Relaxed surfaces of Ag2Mg5Cd3I18 (P1)

Miller indices refer to the conventional cell with roughly a = 12.7 Å, b = 12.7 Å, c = 7.3 Å, alpha = 73.0°, beta = 90.0°, gamma = 120.0°. A slab's termination, or an adsorbate's site, needn't be the most stable one. Unless it was free, the lattice is the bulk crystal's, which may come from another functional.

A (001) slab (4 Ag, 6 Cd, 36 I and 10 Mg atoms), relaxed in r2SCAN+rVV10 with the first 20 atoms held:
56
Lattice="12.681 0 0 6.276 11.0201 0 0 0 25.5412" pbc="T T F"
Ag 1.921 1.122 10.022
I 4.179 2.497 11.271
I 8.436 2.487 11.375
I 12.519 2.487 11.414
I 6.304 6.05 11.376
I 10.458 6.127 11.39
I 14.805 6.158 11.388
I 8.451 9.666 11.415
I 12.614 9.742 11.379
I 16.811 9.84 11.384
Ag 4.274 2.503 14.126
I 6.52 1.044 14.85
I 1.911 1.175 14.873
I 8.386 4.947 14.938
I 12.575 4.872 14.932
I 4.214 5.175 14.865
I 10.546 8.537 14.939
I 10.605 1.192 14.959
I 6.257 8.597 14.961
I 14.733 8.602 14.985
Ag 2.268 1.333 7.352
I 14.808 4.01 7.807
I 10.748 10.821 7.81
I 18.829 11.005 7.894
I 6.294 3.72 8.01
I 10.488 3.653 8.01
I 8.452 7.317 8.011
I 16.859 7.393 8.042
I 14.808 10.992 8.032
I 12.645 7.38 8.068
Cd 6.377 1.205 9.687
Mg 10.532 1.266 9.725
Mg 8.416 4.898 9.687
Mg 4.216 4.98 9.674
Mg 10.503 8.517 9.726
Mg 14.748 8.58 9.736
Cd 12.616 4.896 9.756
Cd 6.316 8.56 9.762
Mg 12.628 2.479 16.649
Mg 10.505 6.118 16.608
Cd 8.421 2.464 16.659
Mg 6.316 6.145 16.652
Cd 14.708 6.117 16.685
Cd 8.405 9.79 16.672
Mg 12.599 9.752 16.662
Mg 16.846 9.805 16.65
Ag 4.152 2.433 16.981
I 12.63 0.047 18.311
I 10.554 3.712 18.297
I 14.636 3.694 18.325
I 6.338 3.757 18.284
I 8.41 7.291 18.303
I 4.227 7.385 18.31
I 12.555 7.354 18.316
I 10.546 10.918 18.318
I 14.716 10.965 18.306

A (001) slab (4 Ag, 6 Cd, 36 I and 10 Mg atoms), relaxed in r2SCAN+rVV10 with the first 19 atoms held:
56
Lattice="12.681 0 0 6.276 11.0201 0 0 0 27.5277" pbc="T T F"
Ag 4.274 2.503 13.402
I 6.52 1.044 14.126
I 1.911 1.175 14.149
I 4.214 5.175 14.141
I 10.605 1.192 14.235
I 8.386 4.947 14.214
I 12.575 4.872 14.208
I 10.546 8.537 14.215
I 6.257 8.597 14.237
I 14.733 8.602 14.261
Cd 8.472 2.432 15.879
Mg 12.624 2.484 15.924
Mg 10.51 6.12 15.874
Cd 14.704 6.122 15.942
Mg 6.307 6.205 15.883
Mg 12.6 9.746 15.925
Cd 8.408 9.782 15.944
Mg 16.837 9.798 15.927
Ag 4.016 2.347 16.224
I 10.43 3.626 7.325
I 6.253 3.721 7.341
I 14.782 3.743 7.326
I 8.413 7.3 7.329
I 10.495 10.924 7.324
I 18.79 11.002 7.277
I 12.596 7.371 7.406
I 16.782 7.352 7.38
I 14.744 10.954 7.364
Ag 1.98 1.167 8.865
Cd 6.297 1.165 8.915
Mg 10.557 1.214 9.001
Cd 12.627 4.823 8.985
Mg 4.125 4.945 8.967
Mg 8.378 4.888 8.979
Cd 6.289 8.633 8.988
Mg 10.445 8.58 9.013
Mg 14.695 8.553 9.048
I 4.146 2.476 10.633
I 12.539 2.433 10.719
I 8.395 2.453 10.664
I 6.26 6.068 10.67
I 10.443 6.113 10.68
I 14.759 6.142 10.739
I 8.393 9.718 10.732
I 12.575 9.73 10.73
I 16.756 9.818 10.737
I 12.627 0.045 17.614
I 6.205 3.691 17.598
I 14.611 3.708 17.648
I 12.537 7.345 17.623
I 4.245 7.386 17.626
I 10.534 10.884 17.646
I 14.716 11.003 17.622
I 10.601 3.696 17.73
I 8.404 7.324 17.722
Ag 8.332 4.798 18.89

A (011) slab (4 Ag, 6 Cd, 36 I and 10 Mg atoms), relaxed in r2SCAN+rVV10 with the first 18 atoms held:
56
Lattice="12.7045 0 0 -6.3154 11.0293 0 0 0 27.0079" pbc="T T F"
I 0.918 2.185 11.849
I 2.783 5.785 11.85
I 4.889 9.149 11.786
Mg 2.056 8.587 12.344
Cd -0.055 4.967 12.355
Ag 10.241 1.433 12.464
I 9.849 4.233 12.842
I 7.655 0.309 12.901
I -0.714 7.826 12.854
I 4.176 2.531 14.121
I 6.288 6.114 14.143
I -4.241 9.893 14.107
Mg 1.451 1.69 14.669
Mg 3.489 5.349 14.669
Cd 5.646 8.964 14.65
I 11.363 0.845 15.099
I 0.741 4.49 15.229
I 2.789 8.158 15.164
I 6.145 1.338 7.24
I 8.284 4.982 7.283
I -2.344 8.762 7.267
I 4.897 6.913 7.94
I 2.847 3.278 8.046
I -5.66 10.735 8.013
Mg 3.448 0.539 8.11
Mg 5.541 4.145 8.104
Cd 7.581 7.832 8.125
I 9.736 1.778 9.312
I -0.833 5.414 9.425
I 1.323 8.983 9.48
Cd 7.015 0.81 10.098
Mg 9.156 4.565 10.074
Mg -1.433 8.197 10.054
Ag 11.989 0.428 10.439
I 6.38 3.721 10.738
I -2.147 10.995 10.73
I -4.195 7.382 10.777
I 7.681 2.976 16.212
I -2.941 6.614 16.21
I -0.763 10.209 16.237
Mg -3.526 9.445 16.944
Cd 4.95 2.071 17.023
Mg 7.037 5.782 16.982
Ag 9.712 1.274 17.395
I 2.103 1.236 17.463
I 4.276 4.969 17.498
I 6.414 8.623 17.479
Cd -2.135 5.964 18.909
Mg 0.016 9.68 18.891
I 2.763 10.116 18.955
I 0.511 6.87 19.075
I -1.611 3.123 19.197
Ag 8.253 2.735 19.315
I -2.732 9.088 19.674
I 5.8 1.459 19.78
I 7.797 5.567 19.768

A (10-1) slab (4 Ag, 6 Cd, 36 I and 10 Mg atoms), relaxed in r2SCAN+rVV10 with the first 25 atoms held:
56
Lattice="12.681 0 0 -4.31 14.0675 0 0 0 25.4631" pbc="T T F"
I 4.179 6.366 10.816
I -0.162 6.427 10.945
I 8.436 6.409 10.912
I -2.135 13.429 11.035
I 2.051 13.508 11.043
I 6.257 13.492 11.024
Cd 0.037 1.296 11.927
Mg 4.229 1.256 11.928
Mg 8.466 1.302 11.905
I 4.214 10.466 12.626
I 10.535 3.221 12.725
I 2.175 3.085 12.838
I 6.338 3.133 12.768
I -0.106 10.236 12.833
I 8.386 10.304 12.802
Ag 4.274 7.777 13.298
Mg 6.307 12.22 13.635
Mg -2.171 12.142 13.669
Cd 2.023 12.177 13.727
I 8.529 0.017 14.541
I 6.52 6.863 14.646
I 1.911 6.988 14.602
I -4.282 13.985 14.584
I -0.128 14.059 14.558
I -2.076 7.046 14.669
I 2.123 6.259 6.849
I 6.288 5.805 7.344
I 10.503 5.759 7.387
Ag 2.252 3.821 8.046
Mg 4.224 7.757 8.344
Mg 8.422 7.62 8.374
Cd -0.023 7.812 8.447
I -2.23 9.594 8.441
I 6.348 9.539 8.582
I 2.166 9.623 8.848
I 4.373 2.413 9.124
I -0.055 2.598 9.117
I 8.537 2.554 9.222
Cd 6.387 4.404 10.045
Mg 10.549 4.496 10.04
Ag 1.928 4.669 10.641
Cd 8.408 9.027 15.549
Mg -0.08 9.012 15.586
Ag 4.152 8.978 15.98
I -2.148 10.922 16.332
I 6.272 10.886 16.272
I 1.988 10.849 16.358
I 4.503 3.658 16.642
Cd 2.337 5.469 17.026
I 0.024 3.911 17.142
I 8.62 3.922 17.089
Mg 6.416 5.676 17.198
Mg 10.622 5.908 17.242
I 8.371 7.663 18.229
I -0.122 7.781 18.188
I 4.204 7.261 18.331

A (1-11) slab (4 Ag, 6 Cd, 36 I and 10 Mg atoms), relaxed in r2SCAN+rVV10 with the first 25 atoms held:
56
Lattice="12.6819 0 0 4.3057 14.0584 0 0 0 25.4793" pbc="T T F"
I 4.205 7.564 10.915
I 12.683 7.65 10.918
I 8.543 7.778 10.87
I 10.59 0.54 11.011
I 2.08 0.649 11.041
I 6.389 0.598 11.073
Mg 4.336 12.797 11.931
Cd 8.526 12.781 11.943
Mg 12.775 12.759 11.914
I 8.44 3.62 12.629
I 10.707 10.852 12.744
I 4.261 3.758 12.81
I 14.9 10.922 12.781
I 12.754 3.845 12.858
I 6.386 10.986 12.851
Ag 8.596 6.303 13.315
Mg 2.143 1.927 13.679
Mg 6.329 1.883 13.713
Cd 10.612 1.878 13.657
I 12.738 14.056 14.549
I 0.06 0.035 14.565
I 4.224 0.066 14.599
I 10.888 7.135 14.636
I 2.191 7.017 14.679
I 6.272 7.149 14.653
I 6.406 7.789 6.89
I 14.902 8.27 7.34
I 10.699 8.366 7.398
Ag 6.581 10.242 8.063
Mg 4.16 6.323 8.408
Mg 12.691 6.49 8.36
I 2.018 4.523 8.518
I 10.615 4.517 8.471
Cd 8.369 6.182 8.452
I 6.177 4.399 8.869
I 8.747 11.597 9.105
I 4.313 11.53 9.159
I 12.804 11.511 9.24
Mg 10.733 9.649 10.014
Cd 14.884 9.578 10.093
Ag 6.238 9.397 10.655
Cd 4.276 5.035 15.571
Mg 12.769 5.056 15.597
Ag 8.49 5.106 15.999
I 2.133 3.14 16.347
I 6.38 3.163 16.322
I 10.656 3.251 16.324
I 8.286 10.395 16.649
Cd 10.441 8.581 17.097
I 4.153 10.148 17.061
Mg 6.348 8.393 17.184
I 12.748 10.163 17.202
Mg 14.822 8.166 17.254
I 12.862 6.292 18.196
I 4.37 6.418 18.244
I 8.529 6.803 18.364

A (-111) slab (4 Ag, 6 Cd, 36 I and 10 Mg atoms), relaxed in r2SCAN+rVV10 with the first 30 atoms held:
56
Lattice="12.6819 0 0 -4.1749 12.0042 0 0 0 29.31" pbc="T T F"
I 8.377 2.945 11.512
I 4.181 9.07 11.539
Cd 0.031 11.96 11.543
Mg 4.244 12.001 11.508
Mg 12.604 0.009 11.562
I -0.1 2.905 11.588
I 0.008 8.996 11.624
I 8.49 9.077 11.598
I 10.5 0.035 13.584
I 1.967 6.109 13.558
I 6.582 6.087 13.563
Mg 2.131 9.06 13.646
I -2.149 11.965 13.623
I 2.161 11.995 13.597
I 10.567 6.076 13.689
Mg -2.111 9.028 13.673
Cd 6.321 9.064 13.666
Ag 4.29 4.538 13.753
Mg 8.513 6.023 15.741
I 0.013 9.029 15.704
I 4.181 9.119 15.676
I -0.045 2.995 15.839
I 8.449 3.076 15.78
Cd -0.021 6.013 15.823
I 8.502 8.966 15.752
I 4.134 2.773 15.886
Ag 4.026 6.287 15.972
I 6.338 5.96 17.733
Mg 10.52 3.001 17.865
I 10.478 5.948 17.869
I 5 3.379 7.159
I 8.909 3.662 7.591
I 0.537 3.785 7.642
Ag 2.82 1.988 7.953
Mg 6.753 2.754 9.205
Cd 10.959 2.79 9.231
I 6.425 11.922 9.429
I 2.237 11.957 9.38
I -2.075 11.818 9.456
Ag 2.065 3.709 9.996
I 4.385 3.064 11.289
I 10.465 0.11 17.834
I 2.064 0.047 17.94
I 6.294 0.022 17.924
Mg 2.023 2.997 17.92
Cd 6.33 3.051 17.896
I 1.987 5.913 17.935
Mg 8.417 0.188 19.984
I 4.129 3.048 19.988
I 8.471 3.023 20
I -0.08 3.053 19.97
Cd -0.007 0.152 20.119
Mg 4.224 0.224 20.063
I 6.306 11.294 21.685
I -1.993 11.482 21.838
I 2.168 11.599 21.79

A (101) slab (4 Ag, 6 Cd, 36 I and 10 Mg atoms), relaxed in r2SCAN+rVV10 with the first 35 atoms held:
56
Lattice="12.681 0 0 4.181 11.9969 0 0 0 29.372" pbc="T T F"
I 10.455 6.121 11.478
I 6.114 6.03 11.589
I 14.712 6.053 11.558
Cd 6.204 8.965 11.614
Mg 14.691 9.003 11.558
Mg 10.488 9.067 11.614
I 14.727 11.934 11.599
I 6.232 11.961 11.673
I 10.438 11.971 11.651
I 12.796 2.869 13.562
I 12.58 8.962 13.615
I 4.2 2.926 13.736
I 8.187 2.962 13.656
I 4.053 9.017 13.671
I 8.4 9.043 13.687
Mg 16.781 11.934 13.693
Mg 8.336 11.975 13.724
Cd 12.589 11.952 13.729
Ag 10.55 4.478 13.813
I 14.727 11.891 15.735
I 6.209 11.975 15.749
I 6.225 0.054 15.81
Cd 2.067 2.99 15.795
I 6.17 5.947 15.839
Mg 6.219 3.007 15.861
I 14.662 6.004 15.887
Ag 10.292 2.721 16.027
I 10.49 6.233 15.958
I 12.55 3.122 17.84
I 4.126 3.054 17.92
Mg 4.105 6.004 17.92
I 8.209 3.032 17.951
Cd 8.299 5.966 17.976
Mg 12.583 6.068 17.976
I 4.141 8.935 17.961
I 11.232 5.411 7.347
I 2.682 5.348 7.567
I 6.799 5.456 7.587
Ag 9.236 7.121 8.014
Cd 13.147 6.25 9.192
Mg 4.622 6.28 9.229
I 4.142 9.039 9.415
I 12.632 9.098 9.478
I 8.451 9.269 9.492
Ag 8.304 5.389 9.952
I 8.309 8.991 18
I 12.545 8.989 18.004
I 14.684 5.94 20.011
I 6.138 5.986 20.064
I 10.489 5.976 20.062
Mg 6.205 8.819 20.09
Mg 10.403 8.799 20.125
Cd 14.646 8.838 20.21
I 4.149 9.636 21.836
I 8.295 9.425 21.867
I 12.452 9.542 21.9
